Relaxed structures from a DFT study of interstitial H in InGaAs2 (P-4m2)

They can include metastable forms and reference structures, such as a clean host or a free molecule. Learned potentials proposed many of the starting structures, and made any amorphous part.

The perfect supercell (204 As, 102 Ga and 102 In atoms), relaxed in r2SCAN:
408
Lattice="-20.7652 12.4591 0 12.4591 20.7652 0 -4.153 16.6122 -17.7672" pbc="T T T"
As -8.306 18.689 -16.169
As -4.153 18.689 -16.169
As -16.612 22.842 -16.168
As -12.459 22.841 -16.169
As -8.306 22.841 -16.169
As -4.154 22.842 -16.169
As -0.001 22.842 -16.169
As -20.766 26.995 -16.169
As -16.613 26.994 -16.169
As -12.459 26.994 -16.169
As -8.306 26.995 -16.169
As -4.153 26.995 -16.169
As 0 26.995 -16.169
As -20.766 31.148 -16.169
As -16.613 31.148 -16.168
As -12.46 31.147 -16.168
As -8.307 31.148 -16.169
As -4.154 31.148 -16.169
As 0 31.148 -16.169
As 4.153 31.148 -16.169
As -16.613 35.301 -16.168
As -12.46 35.301 -16.168
As -8.307 35.301 -16.169
As -4.154 35.301 -16.169
As 0 35.301 -16.169
As 4.153 35.301 -16.169
As 8.306 35.301 -16.169
As -16.612 39.454 -16.169
As -12.46 39.454 -16.169
As -8.306 39.454 -16.169
As -4.153 39.454 -16.169
As 0 39.454 -16.169
As -12.459 43.607 -16.169
As -8.306 43.607 -16.169
Ga -10.383 18.689 -14.806
Ga -6.23 18.69 -14.806
Ga -2.078 18.69 -14.806
Ga -14.536 22.842 -14.806
Ga -10.383 22.842 -14.806
Ga -6.231 22.842 -14.806
Ga -2.078 22.843 -14.806
Ga -22.843 26.996 -14.806
Ga -18.69 26.995 -14.806
Ga -14.537 26.995 -14.806
Ga -10.384 26.995 -14.806
Ga -6.231 26.995 -14.806
Ga -2.078 26.995 -14.806
Ga 2.075 26.995 -14.806
Ga -18.69 31.149 -14.806
Ga -14.537 31.148 -14.805
Ga -10.384 31.148 -14.806
Ga -6.231 31.148 -14.806
Ga -2.078 31.148 -14.807
Ga 2.075 31.148 -14.806
Ga 6.229 31.149 -14.806
Ga -18.69 35.301 -14.805
Ga -14.537 35.301 -14.805
Ga -10.384 35.301 -14.806
Ga -6.231 35.301 -14.806
Ga -2.078 35.301 -14.807
Ga 2.076 35.301 -14.806
Ga 6.229 35.302 -14.806
Ga -14.537 39.454 -14.806
Ga -10.384 39.454 -14.806
Ga -6.231 39.454 -14.806
Ga -2.077 39.454 -14.806
Ga -10.383 43.608 -14.806
Ga -6.231 43.608 -14.806
As -6.229 16.613 -13.443
As -2.076 16.613 -13.443
As -14.535 20.765 -13.443
As -10.382 20.766 -13.443
As -6.229 20.766 -13.443
As -2.076 20.766 -13.443
As -22.841 24.919 -13.443
As -18.689 24.919 -13.443
As -14.535 24.918 -13.443
As -10.382 24.918 -13.443
As -6.229 24.919 -13.443
As -2.076 24.919 -13.443
As 2.076 24.919 -13.443
As -18.689 29.072 -13.443
As -14.536 29.071 -13.443
As -10.382 29.071 -13.443
As -6.229 29.071 -13.443
As -2.076 29.072 -13.444
As 2.077 29.072 -13.443
As 6.23 29.072 -13.443
As -18.689 33.225 -13.443
As -14.535 33.225 -13.443
As -10.382 33.225 -13.443
As -6.229 33.225 -13.444
As -2.076 33.225 -13.444
As 2.077 33.225 -13.444
As 6.23 33.225 -13.443
As -14.535 37.378 -13.443
As -10.382 37.378 -13.443
As -6.229 37.378 -13.443
As -2.076 37.378 -13.443
As 2.077 37.378 -13.444
As -10.382 41.531 -13.443
As -6.229 41.531 -13.443
In -4.153 12.459 -11.844
In -8.306 16.612 -11.845
In -4.153 16.612 -11.845
In 0 16.612 -11.844
In -16.612 20.766 -11.845
In -12.459 20.765 -11.845
In -8.306 20.765 -11.845
In -4.153 20.765 -11.844
In 0 20.765 -11.844
In -20.765 24.918 -11.844
In -16.612 24.918 -11.844
In -12.459 24.918 -11.844
In -8.306 24.918 -11.845
In -4.153 24.918 -11.844
In -0.001 24.919 -11.844
In 4.153 24.918 -11.845
In -16.613 29.071 -11.845
In -12.459 29.071 -11.845
In -8.306 29.071 -11.845
In -4.153 29.072 -11.845
In 0 29.072 -11.845
In 4.153 29.071 -11.845
In -16.613 33.224 -11.844
In -12.459 33.224 -11.845
In -8.306 33.224 -11.845
In -4.153 33.224 -11.845
In 0 33.224 -11.846
In 4.153 33.224 -11.845
In -12.459 37.377 -11.844
In -8.306 37.377 -11.845
In -4.153 37.377 -11.845
In 0 37.377 -11.845
In -12.459 41.531 -11.845
In -8.306 41.531 -11.845
As -8.306 14.535 -10.247
As -4.153 14.536 -10.246
As -0.001 14.536 -10.246
As -16.612 18.689 -10.247
As -12.459 18.689 -10.247
As -8.306 18.689 -10.247
As -4.153 18.689 -10.246
As 0 18.689 -10.246
As -20.766 22.842 -10.246
As -16.613 22.842 -10.246
As -12.459 22.842 -10.246
As -8.306 22.842 -10.246
As -4.153 22.842 -10.246
As 0 22.842 -10.246
As 4.153 22.842 -10.246
As -16.613 26.995 -10.246
As -12.459 26.995 -10.246
As -8.306 26.994 -10.246
As -4.154 26.995 -10.246
As 0 26.995 -10.246
As 4.153 26.995 -10.247
As -16.613 31.148 -10.246
As -12.459 31.147 -10.246
As -8.306 31.147 -10.247
As -4.153 31.148 -10.246
As 0 31.148 -10.247
As 4.153 31.148 -10.247
As 8.306 31.148 -10.246
As -12.459 35.301 -10.246
As -8.306 35.3 -10.246
As -4.153 35.301 -10.247
As 0 35.301 -10.247
As -12.46 39.454 -10.246
As -8.306 39.454 -10.247
Ga -2.078 10.383 -8.883
Ga -10.384 14.536 -8.884
Ga -6.231 14.536 -8.884
Ga -2.078 14.537 -8.883
Ga -18.69 18.689 -8.884
Ga -14.537 18.689 -8.884
Ga -10.383 18.689 -8.884
Ga -6.231 18.689 -8.884
Ga -2.078 18.689 -8.883
Ga 2.076 18.689 -8.883
Ga -18.69 22.842 -8.883
Ga -14.537 22.842 -8.884
Ga -10.384 22.842 -8.883
Ga -6.231 22.842 -8.883
Ga -2.078 22.842 -8.883
Ga 2.076 22.843 -8.883
Ga 6.229 22.842 -8.883
Ga -18.69 26.996 -8.883
Ga -14.537 26.995 -8.883
Ga -10.384 26.995 -8.883
Ga -6.231 26.995 -8.883
Ga -2.078 26.996 -8.884
Ga 2.075 26.996 -8.884
Ga 6.228 26.996 -8.884
Ga -14.537 31.148 -8.884
Ga -10.383 31.148 -8.884
Ga -6.23 31.148 -8.884
Ga -2.077 31.149 -8.884
Ga 2.075 31.149 -8.884
Ga 6.228 31.149 -8.884
Ga -10.384 35.301 -8.884
Ga -6.23 35.301 -8.884
Ga -2.077 35.301 -8.884
Ga -10.384 39.454 -8.884
As -2.076 8.306 -7.521
As -10.382 12.46 -7.521
As -6.229 12.46 -7.521
As -2.076 12.46 -7.521
As -14.535 16.612 -7.521
As -10.382 16.612 -7.521
As -6.229 16.613 -7.521
As -2.076 16.613 -7.52
As 2.077 16.613 -7.52
As -18.689 20.766 -7.521
As -14.535 20.766 -7.521
As -10.382 20.765 -7.521
As -6.229 20.765 -7.521
As -2.076 20.766 -7.52
As 2.077 20.766 -7.521
As 6.23 20.765 -7.521
As -18.688 24.919 -7.52
As -14.535 24.919 -7.521
As -10.382 24.918 -7.521
As -6.229 24.918 -7.521
As -2.076 24.919 -7.521
As 2.077 24.919 -7.521
As 6.23 24.919 -7.521
As -14.535 29.072 -7.521
As -10.382 29.071 -7.521
As -6.229 29.072 -7.521
As -2.076 29.072 -7.521
As 2.077 29.072 -7.521
As 6.23 29.072 -7.521
As -10.382 33.225 -7.521
As -6.229 33.225 -7.521
As -2.076 33.225 -7.521
As -10.382 37.378 -7.521
As -6.229 37.378 -7.521
In -4.153 8.306 -5.922
In 0 8.306 -5.923
In -12.459 12.459 -5.923
In -8.306 12.459 -5.922
In -4.153 12.459 -5.922
In 0 12.459 -5.922
In -16.612 16.612 -5.922
In -12.459 16.612 -5.923
In -8.306 16.612 -5.922
In -4.153 16.612 -5.922
In 0 16.612 -5.922
In 4.153 16.612 -5.922
In -16.612 20.765 -5.923
In -12.46 20.765 -5.923
In -8.306 20.765 -5.922
In -4.153 20.765 -5.922
In 0 20.765 -5.922
In 4.153 20.765 -5.922
In -16.612 24.918 -5.922
In -12.459 24.918 -5.922
In -8.306 24.918 -5.922
In -4.153 24.918 -5.923
In 0 24.918 -5.922
In 4.153 24.918 -5.923
In 8.307 24.918 -5.923
In -12.459 29.071 -5.922
In -8.306 29.071 -5.922
In -4.153 29.072 -5.922
In 0 29.072 -5.922
In 4.153 29.071 -5.922
In -12.459 33.224 -5.922
In -8.306 33.224 -5.923
In -4.153 33.224 -5.922
In -8.306 37.377 -5.923
As -4.153 6.23 -4.324
As 0 6.229 -4.324
As -8.306 10.383 -4.324
As -4.154 10.383 -4.324
As 0 10.382 -4.324
As -16.612 14.536 -4.324
As -12.459 14.536 -4.324
As -8.307 14.536 -4.324
As -4.154 14.535 -4.324
As -0.001 14.535 -4.324
As 4.153 14.535 -4.324
As -16.612 18.689 -4.324
As -12.459 18.688 -4.324
As -8.307 18.689 -4.324
As -4.154 18.689 -4.324
As -0.001 18.689 -4.324
As 4.153 18.688 -4.324
As -16.612 22.841 -4.324
As -12.459 22.841 -4.324
As -8.307 22.842 -4.324
As -4.153 22.842 -4.324
As 0 22.842 -4.324
As 4.153 22.842 -4.324
As 8.306 22.841 -4.325
As -12.459 26.994 -4.324
As -8.306 26.994 -4.324
As -4.153 26.995 -4.324
As 0 26.995 -4.324
As 4.153 26.995 -4.324
As -12.46 31.147 -4.324
As -8.307 31.147 -4.324
As -4.153 31.148 -4.324
As 0 31.148 -4.324
As -8.306 35.3 -4.325
Ga -6.231 6.23 -2.961
Ga -2.077 6.23 -2.962
Ga -10.383 10.383 -2.961
Ga -6.231 10.383 -2.961
Ga -2.078 10.383 -2.961
Ga 2.076 10.383 -2.961
Ga -18.69 14.536 -2.961
Ga -14.537 14.536 -2.961
Ga -10.384 14.536 -2.961
Ga -6.231 14.536 -2.96
Ga -2.078 14.536 -2.961
Ga 2.075 14.536 -2.961
Ga 6.229 14.536 -2.961
Ga -18.69 18.689 -2.962
Ga -14.536 18.689 -2.961
Ga -10.384 18.689 -2.961
Ga -6.231 18.689 -2.961
Ga -2.078 18.689 -2.961
Ga 2.075 18.689 -2.961
Ga 6.229 18.689 -2.961
Ga -14.537 22.842 -2.961
Ga -10.384 22.842 -2.961
Ga -6.231 22.842 -2.961
Ga -2.078 22.843 -2.961
Ga 2.076 22.843 -2.961
Ga 6.229 22.842 -2.961
Ga 10.382 22.842 -2.962
Ga -10.383 26.995 -2.961
Ga -6.23 26.995 -2.961
Ga -2.078 26.995 -2.961
Ga 2.075 26.996 -2.961
Ga -10.384 31.148 -2.961
Ga -6.231 31.148 -2.961
Ga -2.077 31.148 -2.961
As -2.076 4.153 -1.599
As -10.382 8.307 -1.598
As -6.229 8.307 -1.598
As -2.076 8.306 -1.599
As 2.077 8.306 -1.599
As -14.535 12.46 -1.598
As -10.382 12.459 -1.598
As -6.229 12.46 -1.598
As -2.076 12.459 -1.599
As 2.077 12.459 -1.598
As -18.688 16.613 -1.599
As -14.535 16.613 -1.599
As -10.382 16.612 -1.598
As -6.229 16.613 -1.598
As -2.076 16.613 -1.599
As 2.077 16.612 -1.598
As 6.23 16.612 -1.598
As -14.535 20.765 -1.598
As -10.382 20.765 -1.598
As -6.229 20.765 -1.598
As -2.076 20.766 -1.598
As 2.077 20.766 -1.599
As 6.23 20.766 -1.598
As 10.383 20.766 -1.599
As -14.535 24.918 -1.598
As -10.382 24.918 -1.598
As -6.229 24.919 -1.598
As -2.076 24.919 -1.598
As 2.077 24.919 -1.599
As 6.23 24.919 -1.599
As -10.382 29.071 -1.598
As -6.229 29.072 -1.598
As -2.076 29.072 -1.598
As -6.229 33.225 -1.599
In 0 0 0
In -4.153 4.153 0
In 0 4.154 0
In -12.459 8.306 0
In -8.306 8.306 0
In -4.153 8.306 0
In 0 8.306 0
In 4.153 8.306 0
In -16.612 12.46 0
In -12.459 12.459 0.001
In -8.306 12.459 0.001
In -4.153 12.459 0
In 0 12.459 0
In 4.153 12.459 0
In -16.612 16.613 0
In -12.459 16.612 0.001
In -8.307 16.612 0.001
In -4.153 16.612 0
In 0 16.612 0
In 4.153 16.612 0
In 8.306 16.612 0
In -12.459 20.765 0.001
In -8.306 20.765 0
In -4.153 20.765 0
In 0 20.765 0
In 4.153 20.765 0
In 8.306 20.766 0
In -12.459 24.918 0
In -8.306 24.918 0
In -4.153 24.918 0
In 0 24.918 0
In 4.153 24.918 0
In -8.306 29.071 0
In -4.153 29.071 0

A periodic cell (204 As, 102 Ga, 1 H and 102 In atoms, charge +1), relaxed in r2SCAN:
409
Lattice="-20.7652 12.4591 0 12.4591 20.7652 0 -4.153 16.6122 -17.7672" pbc="T T T"
As -12.852 31.148 -16.411
As -8.312 18.687 -16.169
As -4.169 18.688 -16.17
As -16.614 22.841 -16.169
As -12.46 22.837 -16.167
As -8.305 22.836 -16.168
As -4.153 22.84 -16.169
As -0.003 22.842 -16.169
As -20.77 26.995 -16.169
As -16.619 26.991 -16.169
As -12.455 26.985 -16.155
As -8.282 26.976 -16.169
As -4.143 26.991 -16.169
As 0.003 26.994 -16.17
As -20.806 31.148 -16.175
As -16.714 31.148 -16.19
As -8.188 31.147 -16.203
As -4.104 31.147 -16.178
As 0.018 31.148 -16.171
As 4.159 31.149 -16.17
As -16.619 35.305 -16.17
As -12.456 35.311 -16.155
As -8.284 35.317 -16.169
As -4.143 35.303 -16.169
As 0.004 35.301 -16.169
As 4.154 35.301 -16.169
As 8.304 35.301 -16.169
As -16.613 39.456 -16.17
As -12.46 39.459 -16.167
As -8.305 39.459 -16.168
As -4.152 39.455 -16.169
As -0.002 39.453 -16.168
As -12.458 43.608 -16.169
As -8.307 43.608 -16.169
H -11.643 31.146 -15.456
Ga -10.386 18.689 -14.806
Ga -6.24 18.688 -14.805
Ga -2.104 18.689 -14.803
Ga -14.539 22.84 -14.807
Ga -10.383 22.837 -14.809
Ga -6.228 22.837 -14.806
Ga -2.079 22.841 -14.804
Ga -22.847 26.995 -14.805
Ga -18.698 26.995 -14.803
Ga -14.549 26.99 -14.806
Ga -10.355 26.971 -14.827
Ga -6.207 26.988 -14.798
Ga -2.068 26.994 -14.803
Ga 2.077 26.997 -14.805
Ga -18.757 31.149 -14.799
Ga -14.715 31.148 -14.771
Ga -6.136 31.148 -14.787
Ga -2.044 31.148 -14.799
Ga 2.087 31.149 -14.804
Ga 6.232 31.149 -14.806
Ga -18.698 35.302 -14.802
Ga -14.55 35.307 -14.806
Ga -10.356 35.324 -14.827
Ga -6.208 35.308 -14.799
Ga -2.068 35.303 -14.804
Ga 2.079 35.302 -14.805
Ga 6.228 35.301 -14.805
Ga -14.539 39.458 -14.807
Ga -10.383 39.458 -14.809
Ga -6.228 39.459 -14.807
Ga -2.077 39.455 -14.806
Ga -10.383 43.608 -14.806
Ga -6.232 43.608 -14.807
Ga -9.913 31.147 -14.512
As -6.231 16.612 -13.442
As -2.082 16.612 -13.442
As -14.535 20.767 -13.443
As -10.383 20.766 -13.442
As -6.231 20.764 -13.442
As -2.081 20.765 -13.441
As -22.842 24.918 -13.443
As -18.691 24.919 -13.444
As -14.538 24.918 -13.443
As -10.38 24.917 -13.441
As -6.223 24.913 -13.441
As -2.074 24.918 -13.442
As 2.076 24.92 -13.443
As -10.361 29.032 -13.402
As -18.699 29.072 -13.44
As -14.548 29.07 -13.441
As -6.208 29.068 -13.436
As -2.064 29.07 -13.441
As 2.082 29.072 -13.443
As 6.231 29.072 -13.443
As -18.699 33.225 -13.44
As -14.548 33.227 -13.441
As -6.208 33.228 -13.437
As -2.064 33.226 -13.441
As 2.082 33.225 -13.443
As 6.231 33.225 -13.443
As -10.361 33.262 -13.402
As -14.538 37.379 -13.444
As -10.381 37.379 -13.442
As -6.223 37.382 -13.441
As -2.073 37.379 -13.443
As 2.077 37.378 -13.443
As -10.382 41.531 -13.443
As -6.229 41.532 -13.443
In -4.153 12.459 -11.844
In -8.307 16.611 -11.844
In -4.157 16.61 -11.843
In -0.01 16.61 -11.839
In -16.613 20.767 -11.845
In -12.46 20.766 -11.845
In -8.307 20.763 -11.844
In -4.156 20.764 -11.842
In -0.009 20.767 -11.839
In -20.768 24.919 -11.844
In -16.617 24.918 -11.845
In -12.462 24.918 -11.846
In -8.3 24.909 -11.846
In -4.147 24.913 -11.841
In 0 24.918 -11.842
In 4.149 24.92 -11.844
In -16.628 29.068 -11.834
In -12.48 29.094 -11.828
In -8.257 29.051 -11.801
In -4.131 29.067 -11.833
In 0.009 29.07 -11.84
In 4.156 29.072 -11.844
In -16.628 33.228 -11.834
In -12.48 33.201 -11.828
In -8.256 33.242 -11.802
In -4.131 33.227 -11.834
In 0.01 33.226 -11.841
In 4.156 33.225 -11.844
In -12.462 37.378 -11.847
In -8.3 37.386 -11.847
In -4.147 37.381 -11.842
In 0.002 37.379 -11.844
In -12.459 41.53 -11.845
In -8.306 41.533 -11.845
As -12.46 26.999 -10.254
As -12.46 35.297 -10.255
As -8.306 14.535 -10.246
As -4.155 14.534 -10.245
As -0.004 14.533 -10.244
As -16.612 18.692 -10.246
As -12.459 18.69 -10.247
As -8.307 18.688 -10.246
As -4.155 18.687 -10.245
As -0.004 18.688 -10.245
As -20.767 22.843 -10.247
As -16.615 22.844 -10.248
As -12.459 22.844 -10.248
As -8.306 22.838 -10.245
As -4.153 22.839 -10.243
As -0.003 22.843 -10.243
As 4.149 22.846 -10.243
As -16.618 26.991 -10.243
As -8.299 26.972 -10.229
As -4.148 26.989 -10.243
As 0.003 26.993 -10.244
As 4.154 26.995 -10.247
As -16.618 31.148 -10.243
As -12.46 31.148 -10.221
As -8.297 31.147 -10.234
As -4.147 31.147 -10.242
As 0.004 31.148 -10.245
As 4.154 31.148 -10.246
As 8.306 31.147 -10.247
As -8.299 35.322 -10.23
As -4.148 35.306 -10.243
As 0.003 35.303 -10.245
As -12.459 39.452 -10.248
As -8.306 39.457 -10.247
Ga -2.079 10.382 -8.885
Ga -10.381 14.537 -8.883
Ga -6.232 14.535 -8.884
Ga -2.081 14.534 -8.882
Ga -18.689 18.691 -8.885
Ga -14.536 18.692 -8.885
Ga -10.384 18.691 -8.885
Ga -6.231 18.689 -8.884
Ga -2.081 18.689 -8.882
Ga 2.068 18.689 -8.879
Ga -18.692 22.844 -8.885
Ga -14.539 22.847 -8.888
Ga -10.384 22.844 -8.885
Ga -6.229 22.842 -8.882
Ga -2.078 22.842 -8.88
Ga 2.071 22.843 -8.879
Ga 6.226 22.84 -8.885
Ga -18.696 26.994 -8.88
Ga -14.54 26.998 -8.884
Ga -10.388 26.997 -8.88
Ga -6.218 26.99 -8.872
Ga -2.073 26.991 -8.881
Ga 2.078 26.994 -8.883
Ga 6.229 26.993 -8.885
Ga -14.551 31.149 -8.87
Ga -10.374 31.148 -8.868
Ga -6.217 31.148 -8.872
Ga -2.071 31.148 -8.881
Ga 2.078 31.148 -8.883
Ga 6.229 31.147 -8.885
Ga -10.388 35.299 -8.881
Ga -6.219 35.306 -8.873
Ga -2.073 35.304 -8.881
Ga -10.384 39.453 -8.885
As -2.076 8.305 -7.523
As -10.382 12.46 -7.521
As -6.229 12.458 -7.522
As -2.077 12.458 -7.52
As -14.537 16.616 -7.523
As -10.383 16.614 -7.522
As -6.23 16.612 -7.522
As -2.077 16.611 -7.52
As 2.075 16.612 -7.519
As -18.69 20.767 -7.523
As -14.539 20.771 -7.527
As -10.382 20.768 -7.523
As -6.229 20.765 -7.521
As -2.076 20.765 -7.52
As 2.076 20.766 -7.519
As 6.229 20.768 -7.518
As -18.689 24.918 -7.52
As -14.534 24.922 -7.523
As -10.384 24.92 -7.521
As -6.226 24.914 -7.515
As -2.074 24.917 -7.517
As 2.078 24.919 -7.519
As 6.232 24.916 -7.523
As -14.537 29.07 -7.517
As -10.381 29.07 -7.516
As -6.226 29.069 -7.517
As -2.078 29.068 -7.524
As 2.079 29.071 -7.521
As 6.231 29.07 -7.523
As -10.381 33.226 -7.516
As -6.227 33.227 -7.517
As -2.076 33.226 -7.522
As -10.384 37.376 -7.523
As -6.228 37.383 -7.518
In -4.153 8.302 -5.926
In -0.001 8.305 -5.925
In -12.459 12.457 -5.926
In -8.306 12.455 -5.926
In -4.154 12.456 -5.925
In -0.001 12.458 -5.923
In -16.611 16.615 -5.922
In -12.461 16.616 -5.927
In -8.306 16.617 -5.926
In -4.154 16.613 -5.925
In -0.002 16.612 -5.922
In 4.15 16.612 -5.92
In -16.614 20.768 -5.926
In -12.464 20.777 -5.933
In -8.306 20.768 -5.925
In -4.153 20.768 -5.924
In -0.001 20.765 -5.921
In 4.15 20.767 -5.92
In -16.612 24.92 -5.924
In -12.46 24.921 -5.922
In -8.307 24.92 -5.922
In -4.149 24.917 -5.918
In 0.002 24.917 -5.92
In 4.154 24.917 -5.923
In 8.305 24.917 -5.922
In -12.461 29.072 -5.919
In -8.303 29.07 -5.918
In -4.15 29.069 -5.92
In -0.002 29.061 -5.931
In 4.155 29.069 -5.924
In -12.461 33.224 -5.919
In -8.303 33.225 -5.918
In -4.15 33.224 -5.92
In -8.308 37.376 -5.924
As -4.154 6.229 -4.325
As -0.003 6.229 -4.328
As -8.308 10.381 -4.324
As -4.151 10.38 -4.327
As 0.001 10.381 -4.326
As -16.616 14.537 -4.326
As -12.468 14.537 -4.332
As -8.309 14.536 -4.329
As -4.154 14.535 -4.326
As -0.001 14.535 -4.324
As 4.152 14.535 -4.324
As -16.618 18.693 -4.328
As -12.474 18.699 -4.339
As -8.309 18.691 -4.325
As -4.151 18.689 -4.326
As 0.001 18.688 -4.324
As 4.153 18.689 -4.325
As -16.611 22.843 -4.327
As -12.459 22.844 -4.325
As -8.307 22.843 -4.325
As -4.152 22.84 -4.322
As 0.001 22.841 -4.323
As 4.153 22.843 -4.323
As 8.305 22.842 -4.324
As -12.46 26.996 -4.323
As -8.306 26.994 -4.322
As -4.152 26.994 -4.322
As 0.001 26.994 -4.322
As 4.153 26.994 -4.325
As -12.46 31.148 -4.323
As -8.309 31.147 -4.324
As -4.158 31.146 -4.326
As -0.015 31.139 -4.339
As -8.308 35.302 -4.324
Ga -6.231 6.225 -2.964
Ga -2.078 6.226 -2.965
Ga -10.402 10.364 -2.985
Ga -6.228 10.373 -2.968
Ga -2.075 10.378 -2.965
Ga 2.078 10.382 -2.964
Ga -18.693 14.536 -2.961
Ga -14.543 14.537 -2.964
Ga -10.391 14.537 -2.979
Ga -6.234 14.536 -2.974
Ga -2.078 14.536 -2.964
Ga 2.076 14.536 -2.962
Ga 6.228 14.538 -2.961
Ga -18.694 18.689 -2.964
Ga -14.545 18.696 -2.967
Ga -10.402 18.71 -2.985
Ga -6.228 18.699 -2.969
Ga -2.075 18.693 -2.964
Ga 2.077 18.691 -2.962
Ga 6.228 18.69 -2.961
Ga -14.537 22.845 -2.963
Ga -10.383 22.847 -2.962
Ga -6.231 22.847 -2.964
Ga -2.075 22.844 -2.962
Ga 2.076 22.842 -2.961
Ga 6.228 22.841 -2.961
Ga 10.38 22.841 -2.961
Ga -10.384 26.998 -2.961
Ga -6.23 26.996 -2.96
Ga -2.077 26.994 -2.961
Ga 2.077 26.992 -2.961
Ga -10.385 31.148 -2.96
Ga -6.234 31.147 -2.961
Ga -2.085 31.143 -2.965
As -2.079 4.153 -1.6
As -10.383 8.305 -1.599
As -6.229 8.304 -1.598
As -2.071 8.303 -1.602
As 2.078 8.306 -1.601
As -10.422 12.444 -1.634
As -14.55 12.457 -1.606
As -6.218 12.46 -1.605
As -2.069 12.459 -1.601
As 2.082 12.458 -1.601
As -18.695 16.614 -1.602
As -14.551 16.617 -1.607
As -10.422 16.629 -1.633
As -6.218 16.612 -1.605
As -2.069 16.612 -1.601
As 2.082 16.613 -1.601
As 6.232 16.613 -1.599
As -14.537 20.768 -1.6
As -10.384 20.769 -1.599
As -6.229 20.768 -1.598
As -2.071 20.767 -1.6
As 2.079 20.765 -1.599
As 6.23 20.765 -1.599
As 10.38 20.765 -1.599
As -14.533 24.92 -1.6
As -10.382 24.921 -1.599
As -6.229 24.92 -1.598
As -2.075 24.919 -1.598
As 2.077 24.917 -1.598
As 6.229 24.917 -1.599
As -10.382 29.073 -1.598
As -6.23 29.072 -1.598
As -2.078 29.071 -1.599
As -6.236 33.224 -1.601
In -8.331 12.354 -0.082
In -8.331 16.717 -0.081
In -4.154 4.148 -0.002
In -0.004 4.152 -0.001
In -12.461 8.301 -0.003
In -8.305 8.294 -0.001
In -4.148 8.288 -0.009
In 0.004 8.301 -0.001
In 4.153 8.306 -0.001
In -12.482 12.445 -0.007
In -4.143 12.42 -0.007
In -16.623 12.456 -0.001
In 0.009 12.452 -0.002
In 4.157 12.458 -0.001
In -16.623 16.616 -0.002
In -12.483 16.627 -0.008
In -4.143 16.649 -0.007
In 0.009 16.619 -0.002
In 4.157 16.614 0
In 8.307 16.613 0
In -12.462 20.772 -0.003
In -8.306 20.778 -0.001
In -4.148 20.782 -0.009
In 0.004 20.769 0
In 4.154 20.765 0
In 8.305 20.764 0
In 12.454 20.764 0
In -12.458 24.921 -0.001
In -8.306 24.923 -0.002
In -4.153 24.923 -0.001
In 0.001 24.918 -0.001
In 4.153 24.914 -0.002
In -8.306 29.072 0
In -4.155 29.072 0
